Relaxed surfaces of Sr2ZnMg3P4 (C2/m)

Miller indices refer to the conventional cell with roughly a = 14.8 Å, b = 8.5 Å, c = 7.2 Å, beta = 90.1°. A slab's termination, or an adsorbate's site, needn't be the most stable one. Unless it was free, the lattice is the bulk crystal's, which may come from another functional.

A (401) slab (24 Mg, 32 P, 16 Sr and 8 Zn atoms), relaxed in r2SCAN:
80
Lattice="8.4926 0 0 -4.2463 16.2142 0 0 0 27.1668" pbc="T T F"
Mg 0 1.477 7.93
Mg -2.071 9.613 8.057
Mg 2.071 9.613 8.057
Zn 4.246 1.556 8.281
P 2.155 2.728 8.414
P 6.337 2.728 8.414
P 4.246 10.835 8.381
P 0 10.893 8.52
Sr 4.246 5.006 8.634
Sr 0 5.054 8.674
Sr -2.111 13.156 8.651
Sr 2.111 13.156 8.651
P 2.063 7.274 8.901
P 6.429 7.274 8.901
P 4.246 15.362 8.86
P 0 15.452 8.877
Mg 2.103 0.361 9.683
Mg 6.389 0.361 9.683
Zn 0 8.395 9.747
Mg 4.246 8.445 9.681
Mg 4.246 11.274 10.934
Mg 2.097 3.163 10.999
Mg 6.396 3.163 10.999
Zn 0 11.295 10.965
P 4.246 4.418 11.685
P -2.085 12.517 11.683
P 2.085 12.517 11.683
P 0 4.393 11.782
Sr 2.093 6.692 11.944
Sr 6.4 6.692 11.944
Sr 0 14.789 11.948
Sr 4.246 14.819 11.955
P 0 9.007 12.12
P 2.07 0.88 12.221
P 6.423 0.88 12.221
P 4.246 8.965 12.189
Zn 0 2.086 12.945
Mg 4.246 2.096 12.937
Mg -2.113 10.218 12.895
Mg 2.113 10.218 12.895
Zn 0 4.884 14.222
Mg 4.246 4.875 14.229
Mg -2.133 12.966 14.272
Mg 2.133 12.966 14.272
P 2.07 6.09 14.946
P 6.423 6.09 14.946
P 0 14.22 14.977
P 4.246 14.177 15.047
Sr 2.093 0.278 15.223
Sr 6.4 0.278 15.223
Sr 0 8.366 15.212
Sr 4.246 8.395 15.219
P 0 2.577 15.385
P 4.246 2.552 15.482
P -2.161 10.668 15.484
P 2.161 10.668 15.484
Mg 2.097 3.807 16.167
Mg 6.396 3.807 16.167
Mg 0 11.91 16.233
Zn 4.246 11.89 16.202
Zn 4.246 14.789 17.42
Mg 2.103 6.609 17.484
Mg 6.389 6.609 17.484
Mg 0 14.739 17.486
P 4.246 7.732 18.29
P 0 7.823 18.306
P -2.183 15.91 18.266
P 2.183 15.91 18.266
Sr 0 1.917 18.492
Sr 4.246 1.964 18.533
Sr -2.136 10.029 18.515
Sr 2.136 10.029 18.515
P 4.246 12.291 18.646
P 2.155 4.242 18.753
P 6.337 4.242 18.753
P 0 12.35 18.786
Zn 4.246 5.414 18.886
Mg -2.176 13.572 19.11
Mg 2.176 13.572 19.11
Mg 0 5.494 19.236

A (001) slab (12 Mg, 16 P, 8 Sr and 4 Zn atoms), relaxed in r2SCAN:
40
Lattice="8.4896 0 0 -4.2418 7.3539 0 0 0 28.0222" pbc="T T F"
Mg -1.028 3.063 7.807
Mg 3.188 3.062 7.826
Mg 1.081 6.713 7.807
Zn -3.164 6.731 8.069
P 3.156 0.575 8.403
P 7.492 0.576 8.379
P 1.078 4.281 8.445
P 5.327 4.333 8.403
Sr 1.064 1.815 10.416
Sr 5.339 1.82 10.412
Sr -1.045 5.508 10.396
Sr 3.207 5.526 10.416
P -1.048 3.01 12.325
P 3.211 3.049 12.317
P 1.117 6.757 12.325
P -3.218 6.763 12.39
Mg 3.178 0.596 13.105
Zn 7.449 0.601 13.072
Mg 1.091 4.274 13.078
Mg 5.32 4.303 13.105
Mg -1.022 3.022 14.917
Mg 3.207 3.051 14.944
Mg 1.12 6.729 14.917
Zn -3.151 6.724 14.95
P 7.516 0.562 15.632
P 3.181 0.567 15.697
P 1.087 4.276 15.705
P 5.346 4.315 15.697
Sr 1.091 1.799 17.607
Sr 5.343 1.817 17.627
Sr -1.041 5.505 17.61
Sr 3.234 5.51 17.607
P -1.029 2.992 19.619
P 3.22 3.044 19.577
P -3.194 6.749 19.644
P 1.142 6.75 19.619
Zn 7.462 0.594 19.953
Mg 3.217 0.611 20.215
Mg 1.11 4.262 20.196
Mg 5.326 4.262 20.215

A (201) slab (12 Mg, 16 P, 8 Sr and 4 Zn atoms), relaxed in r2SCAN:
40
Lattice="8.4926 0 0 -4.2463 10.315 0 0 0 25.6855" pbc="T T F"
Sr 0 2.18 7.789
Mg 0 9.4 8.134
P 2.036 0.243 8.188
P 6.457 0.243 8.188
Zn 4.246 9.357 8.463
P 0 7.389 9.706
P 4.246 7.413 9.795
Mg -2.112 8.78 10.138
Mg 2.112 8.78 10.138
Sr 2.166 5.247 10.337
Sr 6.327 5.247 10.337
Mg 2.233 1.579 10.423
Mg 6.259 1.579 10.423
P 0 3.01 10.682
P 4.246 3.054 10.859
P -2.072 10.142 12.358
P 2.072 10.142 12.358
Mg 0 1.192 12.624
Zn 4.246 1.244 12.671
Sr 0 7.89 12.815
Sr 4.246 7.869 12.87
Zn 4.246 4.2 13.014
Mg 0 4.252 13.062
P -2.174 5.617 13.327
P 2.174 5.617 13.327
P 4.246 2.39 14.826
P 0 2.434 15.003
Sr 2.166 0.197 15.348
Sr 6.327 0.197 15.348
Mg 2.233 3.865 15.263
Mg 6.259 3.865 15.263
Mg -2.135 6.978 15.547
Mg 2.135 6.978 15.547
P 0 8.346 15.891
P 4.246 8.37 15.979
Zn 0 6.402 17.223
P -2.036 5.201 17.498
P 2.036 5.201 17.498
Mg 4.246 6.359 17.552
Sr 0 3.264 17.896
